Relaxed structures from a DFT study of C on Si's site near the interface of SiO2 on the polar faces of 4H-SiC

They can include metastable forms and reference structures, such as a clean host or a free molecule. Learned potentials proposed many of the starting structures, and made any amorphous part.

A periodic cell (C92H8O63Si119, charge +1, net moment 1 μB), relaxed in r2SCAN:
282
Lattice="11.0972 0 0 -0.4268 11.089 0 -0.8096 0.6209 25.9901" pbc="T T T"
C 4.056 4.634 0.51
C 3.17 7.622 0.629
C 7.948 1.048 0.74
C 4.927 1.623 0.652
C 6.158 6.861 0.705
C 8.273 9.03 0.703
C 10.845 0.114 0.762
C 1.878 2.384 0.757
C 10.004 3.057 0.795
C 7.001 3.912 0.834
C 0.983 5.305 0.761
C 9.19 6.068 0.815
C 0.182 8.29 0.799
C 5.293 9.779 0.83
C 2.312 10.56 0.756
Si 3.62 2.894 1.23
Si 2.792 5.865 1.213
Si 5.695 5.162 1.343
Si 7.852 7.326 1.35
Si 1.895 8.819 1.338
Si 7.021 10.316 1.274
Si 1.453 0.662 1.374
Si 6.578 2.182 1.358
Si 0.601 3.582 1.388
Si 8.723 4.325 1.399
Si -0.219 6.594 1.443
Si 4.864 8.037 1.378
Si 9.979 9.502 1.373
Si 4.027 11.029 1.365
Si 9.625 1.367 1.495
C 6.574 2.177 3.243
C 3.615 2.883 3.16
C 2.937 5.893 3.215
C 7.89 7.319 3.231
C 1.902 8.805 3.227
C 7.01 10.295 3.195
C 4.036 10.998 3.245
C 1.464 0.668 3.257
C 9.593 1.391 3.331
C 0.634 3.633 3.265
C 8.707 4.372 3.269
C 5.582 5.248 3.268
C -0.183 6.568 3.291
C 4.832 7.872 3.285
C 9.999 9.521 3.256
Si 2.38 4.143 3.833
C 4.454 6.342 3.825
Si 6.57 8.527 3.844
Si 6.157 0.433 3.863
Si 3.183 1.16 3.856
Si 0.212 1.904 3.918
Si 8.285 2.641 3.89
Si 5.273 3.428 3.852
Si 10.439 4.853 3.893
Si 7.394 5.623 3.863
Si 1.548 7.077 3.864
Si 9.597 7.805 3.889
Si 3.604 9.252 3.872
Si 0.616 10.028 3.878
Si 8.715 10.745 3.898
C 4.454 6.339 5.531
C 5.304 3.375 5.743
C 2.343 4.115 5.735
C 7.443 5.6 5.745
C 1.493 7.078 5.749
C 6.594 8.562 5.733
C 6.166 0.414 5.753
C 3.181 1.167 5.757
C 0.198 1.896 5.792
C 8.292 2.632 5.769
C 10.442 4.85 5.769
C 9.587 7.806 5.768
C 3.602 9.299 5.758
C 0.62 10.028 5.772
C 8.722 10.753 5.777
Si 5.717 5.118 6.31
Si 2.779 5.843 6.329
Si 4.881 8.046 6.319
Si 1.48 0.666 6.403
Si 9.576 1.395 6.385
Si 6.581 2.135 6.376
Si 3.61 2.885 6.39
Si 0.639 3.626 6.38
Si 8.726 4.361 6.37
Si -0.213 6.577 6.372
Si 7.868 7.326 6.366
Si 1.906 8.797 6.394
Si 10.011 9.53 6.4
Si 7.014 10.274 6.393
Si 4.034 11.02 6.389
C 8.727 4.361 8.245
C 5.712 5.123 8.208
C 2.772 5.846 8.245
C -0.212 6.584 8.245
C 7.862 7.334 8.237
C 4.88 8.049 8.231
C 1.475 0.671 8.291
C 9.573 1.393 8.257
C 6.576 2.127 8.256
C 3.61 2.883 8.285
C 0.642 3.629 8.257
C 1.904 8.799 8.28
C 10.008 9.537 8.282
C 7.011 10.279 8.283
C 4.031 11.018 8.283
Si 6.984 3.863 8.824
Si 9.163 6.114 8.83
Si 7.871 0.917 8.918
Si 4.88 1.648 8.942
Si 1.907 2.4 8.929
Si 10.036 3.107 8.854
Si 4.032 4.609 8.908
Si 1.06 5.348 8.9
Si 6.161 6.829 8.878
Si 3.19 7.562 8.907
Si 0.197 8.301 8.906
Si 8.295 9.046 8.907
Si 5.305 9.774 8.909
Si 2.33 10.522 8.92
Si -0.666 11.266 8.914
C 10.047 3.096 10.715
C 6.976 3.853 10.678
C 9.159 6.121 10.676
C 7.873 0.924 10.826
C 1.903 2.41 10.832
C 4.034 4.611 10.816
C 1.053 5.345 10.812
C 6.161 6.83 10.777
C 3.19 7.567 10.815
C 0.19 8.297 10.793
C 8.292 9.047 10.799
C 5.304 9.779 10.817
C 2.323 10.525 10.805
C -0.673 11.276 10.802
C 4.875 1.65 10.867
Si 8.722 4.36 11.107
Si 1.466 0.678 11.42
Si 5.764 5.097 11.393
Si -0.261 6.563 11.404
Si 7.875 7.302 11.395
Si 1.892 8.801 11.427
Si 10.008 9.546 11.408
Si 7.013 10.281 11.446
Si 9.58 1.428 11.465
Si 6.599 2.168 11.456
Si 3.596 2.904 11.506
Si 0.6 3.626 11.464
Si 2.761 5.846 11.46
Si 4.896 8.06 11.468
Si 4.017 10.998 11.485
C 8.735 4.334 12.83
C 1.473 0.677 13.273
C 5.812 5.079 13.27
C -0.289 6.532 13.303
C 7.897 7.269 13.289
C 1.875 8.795 13.299
C 10.013 9.558 13.274
C 7.016 10.279 13.332
C 9.58 1.452 13.438
C 6.615 2.177 13.385
C 0.561 3.627 13.414
C 2.78 5.859 13.364
C 4.916 8.053 13.408
C 4.017 10.978 13.404
C 3.579 2.921 13.465
Si 7.63 5.438 13.809
Si 8.349 2.88 13.895
Si 10.189 4.794 13.863
Si 4.551 6.299 13.934
Si 1.416 7.073 13.909
Si 9.591 7.815 13.861
Si 0.614 10.046 13.9
Si 8.724 10.777 13.944
Si 6.164 0.428 13.976
Si 3.16 1.147 13.973
Si 0.222 1.875 14.007
Si 5.344 3.414 13.972
Si 6.657 8.527 13.975
Si 3.552 9.215 14.045
Si 2.241 4.197 14.056
C 8.711 4.409 15.157
H 1.252 7.147 15.355
O 9.532 7.947 15.489
O 0.669 10.216 15.543
O 6.055 0.438 15.588
O 2.957 1.028 15.601
O 5.512 3.626 15.6
O 4.792 6.162 15.559
O 6.984 8.564 15.605
O 8.728 10.52 15.573
O 0.429 1.663 15.664
O 1.985 4.482 15.669
O 3.325 8.937 15.658
Si 8.482 9.009 16.148
Si 1.531 0.548 16.238
H 8.69 4.451 16.243
Si 5.184 4.913 16.534
H 10.4 1.753 17.122
Si 2.394 5.13 17.112
O 2.439 6.746 17.1
Si 3.078 8.242 17.124
Si 6.22 0.744 17.157
O 7.445 1.782 17.321
O 3.875 4.563 17.412
O 6.275 5.282 17.66
O 8.754 8.959 17.712
O 4.88 1.444 17.756
O 4.543 8.172 17.789
O 1.226 11.508 17.836
O 6.083 10.396 17.863
O 10.006 1.514 17.973
O 2.09 9.107 18.069
O 1.497 4.575 18.338
Si 8.599 2.152 18.395
O 8.726 3.774 18.514
Si 5.58 9.06 18.641
O 8.954 6.481 18.702
Si 8.392 7.984 18.949
Si 1.478 10.325 18.949
O 6.779 8.059 19.05
Si 4.556 2.21 19.154
O 2.993 2.597 19.286
Si 5.886 5.036 19.259
O 5.492 3.479 19.41
Si 8.706 5.075 19.485
O 0.06 10.018 19.648
Si 1.882 3.697 19.663
H 4.833 5.929 19.731
O 8.143 1.461 19.789
O 4.852 9.551 19.982
O 7.232 5.228 20.139
O 0.528 2.991 20.208
O 2.504 10.665 20.177
O 4.969 1.161 20.305
O 9.047 8.588 20.284
O 9.804 4.867 20.646
Si 4.058 10.76 20.677
Si 10.089 9.697 20.817
O 2.437 4.648 20.885
Si 8.663 1.169 21.286
Si -0.517 3.602 21.301
O 9.25 10.99 21.313
O 9.519 2.477 21.741
O 1.065 6.707 21.753
O -0.227 9.036 22.077
O 7.351 0.924 22.229
Si 1.654 5.251 22.176
O 4.519 10.656 22.23
O 0.408 4.227 22.504
Si 0.209 7.65 22.752
Si 5.617 11.515 23.073
O 9.989 6.801 23.214
O 2.533 5.512 23.514
O 5.213 1.562 23.838
O 1.153 7.931 24.045
O 8.856 4.476 24.12
O 4.117 3.702 24.243
O 9.752 2.037 24.329
O 5.085 5.989 24.322
O 3.946 8.187 24.274
O 6.689 8.238 24.294
O 2.401 10.125 24.348
O 8.703 10.379 24.336
O 6.145 10.648 24.324
O -0.004 11.239 24.335
O 2.611 1.594 24.372
Si 9.625 5.888 24.484
Si 3.68 5.18 24.609
Si 4.072 2.201 24.752
Si 5.324 7.512 24.824
Si 2.451 8.565 24.765
Si 7.312 9.672 24.837
Si 1.497 11.323 24.901
Si 9.628 11.628 24.884
Si 8.792 3.132 25.052
O 7.425 2.164 25.337
O -0.056 5.698 25.314
O 8.583 6.778 25.369
H 0.985 3.018 25.652
H 6.187 4.561 25.727
H -0.648 8.86 25.694
H 4.44 10.356 25.727

A periodic cell (C92H8O63Si119, charge +1, net moment 1 μB), relaxed in r2SCAN:
282
Lattice="11.0972 0 0 -0.4268 11.089 0 -0.8096 0.6209 25.9901" pbc="T T T"
C 4.036 4.631 0.515
C 3.15 7.607 0.635
C 4.912 1.611 0.656
C 0.917 5.283 0.676
C 6.144 6.861 0.702
C 8.257 9.03 0.706
C 10.828 0.114 0.762
C 7.918 1.043 0.751
C 1.862 2.377 0.754
C 9.965 3.049 0.78
C 9.153 6.064 0.804
C 0.165 8.288 0.798
C 2.298 10.55 0.756
C 6.965 3.917 0.863
C 5.272 9.757 0.855
Si 2.7 5.833 1.122
Si 3.607 2.885 1.229
Si 7.839 7.325 1.344
Si 1.881 8.81 1.337
Si 7.006 10.311 1.276
Si 1.44 0.655 1.372
Si 6.556 2.179 1.373
Si 0.567 3.568 1.361
Si 8.7 4.322 1.393
Si 5.669 5.183 1.351
Si -0.251 6.581 1.41
Si 4.852 8.007 1.385
Si 9.968 9.502 1.371
Si 4.011 11.017 1.372
Si 9.602 1.361 1.489
C 2.522 5.764 3.012
C 3.614 2.887 3.16
C 0.58 3.591 3.245
C 7.878 7.328 3.233
C 1.907 8.794 3.227
C 7.008 10.309 3.2
C 1.462 0.664 3.256
C 9.575 1.385 3.327
C 6.556 2.19 3.259
C 8.7 4.363 3.267
C 5.578 5.3 3.314
C -0.244 6.567 3.269
C 4.86 7.841 3.331
C 9.998 9.524 3.256
C 4.034 10.984 3.255
Si 2.315 4.09 3.804
Si 1.48 7.076 3.835
Si 6.151 0.439 3.877
Si 3.182 1.153 3.862
Si 0.191 1.882 3.915
Si 8.278 2.635 3.899
Si 5.265 3.435 3.888
Si 10.43 4.844 3.888
Si 7.456 5.63 3.889
Si 9.588 7.814 3.886
Si 6.622 8.568 3.869
Si 3.602 9.244 3.906
Si 0.62 10.026 3.88
Si 8.719 10.749 3.904
C 4.848 6.464 4.004
C 4.569 6.378 5.512
C 2.361 4.126 5.707
C 1.514 7.078 5.723
C 6.618 8.579 5.746
C 6.174 0.419 5.763
C 3.189 1.173 5.761
C 0.208 1.9 5.788
C 8.302 2.635 5.775
C 5.315 3.379 5.764
C 10.456 4.851 5.763
C 7.471 5.602 5.756
C 9.601 7.81 5.766
C 3.611 9.307 5.778
C 0.63 10.03 5.772
C 8.735 10.761 5.781
Si 5.762 5.1 6.348
Si 2.794 5.849 6.3
Si 1.486 0.67 6.409
Si 9.589 1.401 6.394
Si 6.595 2.136 6.392
Si 3.616 2.89 6.397
Si 0.651 3.631 6.378
Si 8.749 4.358 6.383
Si -0.2 6.577 6.371
Si 7.888 7.335 6.384
Si 4.908 8.095 6.359
Si 1.912 8.801 6.399
Si 10.021 9.537 6.406
Si 7.031 10.294 6.41
Si 4.042 11.034 6.404
C 5.736 5.128 8.223
C 2.804 5.854 8.217
C -0.193 6.588 8.24
C 7.881 7.34 8.246
C 4.903 8.059 8.246
C 1.489 0.675 8.293
C 9.59 1.398 8.262
C 6.592 2.133 8.266
C 3.623 2.889 8.286
C 0.662 3.634 8.251
C 8.747 4.364 8.251
C 1.918 8.8 8.279
C 10.024 9.541 8.284
C 7.028 10.288 8.293
C 4.045 11.025 8.291
Si 7.007 3.865 8.839
Si 9.183 6.119 8.836
Si 7.888 0.926 8.93
Si 1.922 2.405 8.932
Si 10.056 3.113 8.859
Si 4.05 4.614 8.91
Si 1.08 5.355 8.89
Si 6.182 6.838 8.893
Si 3.205 7.571 8.908
Si 0.21 8.307 8.91
Si 8.312 9.055 8.917
Si 5.322 9.79 8.925
Si 2.341 10.528 8.925
Si -0.652 11.272 8.919
Si 4.894 1.657 8.951
C 10.066 3.102 10.716
C 6.996 3.858 10.687
C 9.179 6.125 10.68
C 7.891 0.93 10.834
C 1.92 2.414 10.832
C 4.052 4.617 10.816
C 1.075 5.351 10.804
C 6.18 6.836 10.785
C 3.208 7.571 10.813
C 0.206 8.302 10.794
C 8.309 9.052 10.805
C 5.322 9.786 10.825
C 2.339 10.529 10.807
C -0.656 11.28 10.806
C 4.892 1.656 10.872
Si 8.746 4.361 11.113
Si 1.484 0.681 11.422
Si 5.783 5.1 11.398
Si -0.239 6.566 11.403
Si 7.897 7.305 11.401
Si 1.91 8.803 11.427
Si 10.027 9.549 11.411
Si 9.601 1.433 11.468
Si 6.618 2.171 11.463
Si 3.613 2.908 11.508
Si 0.62 3.63 11.462
Si 2.781 5.85 11.459
Si 4.914 8.064 11.472
Si 7.033 10.285 11.454
Si 4.033 11.002 11.489
C 8.749 4.342 12.836
C 1.489 0.682 13.275
C 5.826 5.085 13.276
C -0.271 6.537 13.303
C 7.913 7.275 13.293
C 1.891 8.8 13.299
C 10.029 9.563 13.277
C 7.032 10.284 13.339
C 9.597 1.457 13.442
C 6.631 2.182 13.392
C 0.578 3.632 13.413
C 2.796 5.863 13.363
C 4.931 8.058 13.412
C 4.031 10.984 13.407
C 3.594 2.926 13.467
Si 7.647 5.442 13.812
Si 8.367 2.884 13.898
Si 10.207 4.797 13.863
Si 4.566 6.302 13.936
Si 1.434 7.077 13.907
Si 9.609 7.819 13.861
Si 0.632 10.05 13.899
Si 8.741 10.781 13.947
Si 6.179 0.432 13.978
Si 3.175 1.152 13.974
Si 0.239 1.879 14.006
Si 5.359 3.417 13.975
Si 6.674 8.53 13.977
Si 3.568 9.219 14.045
Si 2.258 4.201 14.054
C 8.731 4.413 15.161
H 1.272 7.15 15.353
O 9.551 7.95 15.491
O 0.686 10.219 15.544
O 6.058 0.438 15.592
O 2.97 1.034 15.605
O 5.521 3.627 15.605
O 4.8 6.163 15.564
O 7 8.566 15.609
O 8.746 10.522 15.577
O 0.442 1.667 15.666
O 1.999 4.484 15.669
O 3.336 8.939 15.659
Si 8.499 9.011 16.148
Si 1.544 0.552 16.237
H 8.712 4.455 16.247
Si 5.192 4.913 16.536
H 10.402 1.745 17.125
Si 2.403 5.129 17.113
O 2.446 6.746 17.105
Si 3.085 8.242 17.123
Si 6.223 0.743 17.158
O 7.446 1.783 17.321
O 3.884 4.563 17.419
O 6.281 5.28 17.666
O 8.767 8.957 17.715
O 4.885 1.442 17.767
O 4.549 8.172 17.792
O 1.232 11.508 17.837
O 6.089 10.397 17.866
O 10.008 1.511 17.976
O 2.095 9.106 18.07
O 1.506 4.575 18.341
Si 8.6 2.147 18.396
O 8.726 3.768 18.524
Si 5.587 9.06 18.64
O 8.959 6.475 18.702
Si 8.4 7.98 18.947
Si 1.482 10.324 18.947
O 6.788 8.06 19.051
Si 4.562 2.209 19.164
O 3 2.599 19.3
Si 5.888 5.035 19.264
O 5.498 3.477 19.422
Si 8.706 5.072 19.488
Si 1.884 3.697 19.666
H 4.834 5.926 19.737
O 0.067 10.017 19.656
O 8.139 1.449 19.787
O 4.86 9.55 19.983
O 7.234 5.23 20.145
O 0.529 2.988 20.207
O 2.509 10.662 20.177
O 4.972 1.159 20.318
O 9.058 8.576 20.285
O 9.803 4.862 20.651
Si 4.061 10.754 20.677
Si 10.092 9.692 20.819
O 2.425 4.649 20.897
Si 8.659 1.159 21.283
Si -0.521 3.592 21.297
O 9.245 10.98 21.315
O 9.516 2.466 21.735
O 1.041 6.696 21.777
O -0.23 9.034 22.088
O 7.349 0.914 22.231
Si 1.636 5.24 22.188
O 4.518 10.64 22.233
O 0.395 4.211 22.51
Si 0.172 7.638 22.764
Si 5.609 11.512 23.069
O 9.926 6.806 23.191
O 2.516 5.5 23.53
O 5.194 1.563 23.817
O 8.759 4.463 24.091
O 1.108 7.905 24.076
O 9.701 2.032 24.326
O 4.113 3.696 24.255
O 5.075 5.985 24.324
O 3.912 8.172 24.273
O 6.655 8.252 24.286
O 2.363 10.11 24.338
O 8.688 10.374 24.339
O 6.129 10.664 24.341
O -0.024 11.258 24.335
O 2.604 1.584 24.375
Si 9.535 5.874 24.442
Si 3.673 5.172 24.612
Si 4.065 2.191 24.752
Si 5.302 7.513 24.818
Si 2.418 8.554 24.766
Si 7.292 9.677 24.839
Si 1.478 11.319 24.899
Si 9.604 11.632 24.883
Si 8.733 3.127 25.04
O 7.369 2.167 25.342
O -0.152 5.627 25.254
O 8.516 6.767 25.348
H 0.981 3.006 25.647
H -0.657 8.871 25.692
H 6.137 4.574 25.756
H 4.418 10.321 25.751

A periodic cell (C92H8O63Si119, charge -1, net moment 1 μB), relaxed in r2SCAN:
282
Lattice="11.0972 0 0 -0.4268 11.089 0 -0.8096 0.6209 25.9901" pbc="T T T"
C 4.057 4.636 0.508
C 3.17 7.627 0.633
C 7.95 1.054 0.749
C 4.929 1.626 0.652
C 6.159 6.863 0.706
C 8.273 9.033 0.706
C 10.845 0.115 0.763
C 1.882 2.387 0.757
C 10.005 3.064 0.793
C 7.002 3.916 0.839
C 0.989 5.309 0.772
C 9.188 6.073 0.824
C 0.181 8.292 0.804
C 5.294 9.781 0.835
C 2.311 10.564 0.763
Si 3.622 2.896 1.235
Si 2.796 5.865 1.222
Si 1.893 8.82 1.346
Si 7.025 10.318 1.288
Si 1.45 0.669 1.383
Si 6.58 2.185 1.367
Si 0.605 3.581 1.396
Si 8.725 4.329 1.402
Si 5.694 5.164 1.351
Si -0.218 6.591 1.449
Si 7.854 7.326 1.356
Si 4.866 8.037 1.387
Si 9.98 9.504 1.38
Si 4.03 11.031 1.373
Si 9.632 1.37 1.501
C 6.57 2.178 3.246
C 3.613 2.881 3.163
C 2.941 5.894 3.218
C 7.888 7.318 3.235
C 1.901 8.804 3.23
C 7.009 10.292 3.203
C 4.037 10.999 3.248
C 1.464 0.666 3.261
C 9.591 1.393 3.335
C 0.633 3.633 3.269
C 8.707 4.37 3.271
C 5.58 5.25 3.271
C -0.185 6.57 3.295
C 4.83 7.873 3.289
C 9.997 9.523 3.261
Si 2.378 4.141 3.836
C 4.455 6.337 3.825
Si 6.57 8.524 3.846
Si 6.16 0.43 3.866
Si 3.182 1.155 3.861
Si 0.212 1.902 3.913
Si 8.283 2.637 3.895
Si 5.274 3.423 3.854
Si 10.441 4.852 3.895
Si 7.396 5.619 3.867
Si 1.548 7.071 3.865
Si 9.598 7.801 3.891
Si 3.603 9.249 3.875
Si 0.618 10.024 3.882
Si 8.712 10.745 3.9
C 4.452 6.331 5.538
C 5.301 3.367 5.747
C 2.342 4.107 5.738
C 7.441 5.592 5.749
C 6.592 8.551 5.738
C 6.163 0.406 5.756
C 3.179 1.158 5.762
C 0.196 1.888 5.792
C 8.29 2.625 5.773
C 10.439 4.842 5.772
C 1.49 7.07 5.751
C 9.583 7.798 5.772
C 3.598 9.29 5.761
C 0.617 10.019 5.776
C 8.719 10.745 5.78
Si 5.715 5.112 6.31
Si 2.774 5.838 6.328
Si 4.878 8.041 6.32
Si 1.477 0.659 6.403
Si 9.573 1.388 6.385
Si 6.579 2.129 6.377
Si 3.607 2.879 6.39
Si 0.637 3.62 6.379
Si 8.723 4.355 6.371
Si -0.216 6.572 6.372
Si 7.865 7.319 6.367
Si 1.903 8.791 6.394
Si 10.007 9.524 6.399
Si 7.01 10.268 6.393
Si 4.03 11.012 6.389
C 5.713 5.12 8.213
C 2.772 5.843 8.248
C -0.213 6.582 8.249
C 7.862 7.331 8.243
C 4.881 8.048 8.236
C 1.475 0.668 8.296
C 9.573 1.391 8.26
C 6.576 2.126 8.261
C 3.61 2.881 8.29
C 0.642 3.626 8.258
C 8.727 4.358 8.25
C 1.904 8.795 8.284
C 10.009 9.535 8.286
C 7.011 10.276 8.286
C 4.03 11.017 8.287
Si 6.984 3.863 8.822
Si 9.162 6.113 8.83
Si 7.869 0.917 8.914
Si 4.88 1.648 8.939
Si 1.906 2.399 8.925
Si 10.036 3.108 8.852
Si 4.032 4.611 8.906
Si 1.059 5.348 8.894
Si 6.159 6.83 8.877
Si 3.189 7.561 8.903
Si 0.196 8.302 8.903
Si 8.294 9.046 8.905
Si 5.304 9.775 8.906
Si 2.328 10.522 8.917
Si -0.668 11.266 8.911
C 10.047 3.101 10.715
C 6.98 3.857 10.681
C 9.161 6.123 10.682
C 7.876 0.927 10.829
C 1.906 2.412 10.834
C 4.037 4.614 10.819
C 1.055 5.348 10.813
C 6.164 6.833 10.782
C 3.192 7.57 10.817
C 0.192 8.3 10.796
C 8.294 9.05 10.802
C 5.306 9.782 10.819
C 2.325 10.528 10.809
C -0.67 11.277 10.805
C 4.878 1.651 10.869
Si 8.727 4.359 11.107
Si 1.469 0.678 11.415
Si 6.601 2.17 11.449
Si 5.767 5.096 11.39
Si -0.258 6.564 11.398
Si 7.879 7.303 11.391
Si 1.896 8.801 11.42
Si 10.011 9.546 11.402
Si 7.017 10.282 11.441
Si 9.586 1.43 11.456
Si 3.6 2.904 11.498
Si 0.602 3.625 11.457
Si 2.765 5.846 11.452
Si 4.899 8.06 11.461
Si 4.02 10.998 11.477
C 8.731 4.337 12.835
C 1.474 0.675 13.275
C 5.81 5.079 13.275
C -0.289 6.533 13.304
C 7.896 7.27 13.292
C 1.875 8.794 13.3
C 10.013 9.558 13.276
C 7.016 10.279 13.335
C 9.58 1.453 13.439
C 6.615 2.177 13.387
C 0.561 3.626 13.416
C 2.778 5.857 13.364
C 4.915 8.053 13.411
C 4.017 10.978 13.406
C 3.578 2.92 13.467
Si 7.63 5.439 13.809
Si 8.35 2.876 13.895
Si 10.191 4.793 13.86
Si 4.549 6.297 13.925
Si 1.416 7.07 13.901
Si 9.592 7.814 13.853
Si 0.615 10.043 13.894
Si 8.725 10.779 13.936
Si 6.166 0.429 13.967
Si 3.161 1.146 13.966
Si 0.222 1.874 13.996
Si 5.343 3.411 13.964
Si 2.243 4.194 14.046
Si 6.657 8.526 13.968
Si 3.554 9.215 14.035
C 8.714 4.406 15.16
H 1.258 7.142 15.349
O 9.533 7.945 15.489
O 0.67 10.21 15.545
O 6.054 0.437 15.588
O 2.957 1.027 15.602
O 5.502 3.62 15.602
O 4.78 6.161 15.561
O 6.982 8.565 15.607
O 8.729 10.521 15.573
O 0.424 1.658 15.664
O 1.997 4.475 15.67
O 3.325 8.942 15.659
Si 8.482 9.008 16.136
Si 1.53 0.546 16.226
H 8.697 4.448 16.246
Si 5.181 4.911 16.524
Si 6.212 0.749 17.148
H 10.383 1.738 17.09
Si 2.397 5.129 17.105
O 2.437 6.746 17.109
Si 3.076 8.242 17.114
O 7.436 1.787 17.33
O 3.879 4.568 17.424
O 4.873 1.454 17.75
O 6.273 5.277 17.657
O 8.75 8.96 17.706
O 4.539 8.172 17.79
O 1.224 11.504 17.83
O 6.07 10.407 17.872
O 10.007 1.528 17.957
O 2.092 9.104 18.074
O 1.497 4.578 18.334
Si 8.598 2.152 18.393
O 8.721 3.774 18.527
Si 5.572 9.065 18.638
O 8.947 6.483 18.707
Si 8.387 7.99 18.943
Si 1.477 10.326 18.943
Si 4.549 2.213 19.149
O 6.775 8.066 19.051
O 2.986 2.597 19.287
Si 5.877 5.037 19.251
O 5.482 3.482 19.418
Si 8.697 5.077 19.491
O 0.06 10.018 19.647
Si 1.877 3.703 19.66
H 4.828 5.934 19.724
O 8.154 1.453 19.786
O 4.842 9.549 19.982
O 7.22 5.231 20.137
O 0.519 3.001 20.201
O 2.501 10.67 20.174
O 4.966 1.159 20.294
O 9.043 8.593 20.277
O 9.794 4.872 20.653
Si 4.055 10.762 20.678
Si 10.091 9.695 20.82
O 2.434 4.651 20.881
Si 8.663 1.167 21.29
Si -0.52 3.607 21.304
O 9.253 10.99 21.312
O 9.518 2.478 21.733
O 1.061 6.702 21.751
O -0.225 9.026 22.071
O 7.344 0.927 22.218
Si 1.658 5.252 22.182
O 4.52 10.662 22.226
O 0.413 4.223 22.499
Si 0.211 7.644 22.763
Si 5.615 11.521 23.082
O 9.992 6.798 23.218
O 2.54 5.51 23.51
O 5.204 1.57 23.828
O 1.165 7.931 24.039
O 8.872 4.473 24.108
O 4.116 3.704 24.234
O 9.747 2.035 24.325
O 5.08 5.997 24.312
O 3.945 8.195 24.274
O 6.681 8.248 24.287
O 2.391 10.128 24.344
O 8.698 10.385 24.328
O 6.148 10.653 24.32
O -0.006 11.244 24.335
O 2.613 1.593 24.368
Si 9.628 5.887 24.499
Si 3.682 5.18 24.623
Si 4.069 2.207 24.763
Si 5.323 7.516 24.835
Si 2.453 8.572 24.782
Si 7.313 9.675 24.849
Si 1.494 11.328 24.915
Si 9.627 11.631 24.896
Si 8.792 3.136 25.06
O 7.422 2.176 25.332
O -0.049 5.698 25.312
O 8.575 6.774 25.365
H 0.988 3.021 25.652
H 6.189 4.563 25.733
H -0.651 8.863 25.699
H 4.441 10.359 25.732
